Relaxed crystal structures

TaV2C (Cm), relaxed in r2SCAN:
{"group": "Cm", "cell": {"a": 4.989, "b": 3.068, "c": 6.982, "beta": 105.84}, "sites": [["Ta", "2a", 0, 0, 0], ["V", "2a", 0.1945, 0, 0.6407], ["V", "2a", 0.5937, 0, 0.3348], ["C", "2a", 0.5891, 0, 0.8007]]}

Sm2CoC (Immm), relaxed in r2SCAN:
{"group": "Immm", "cell": {"a": 3.655, "b": 3.616, "c": 13.267}, "sites": [["Sm", "4i", 0, 0, 0.3698], ["Co", "2a", 0, 0, 0], ["C", "2b", 0, 0.5, 0.5]]}
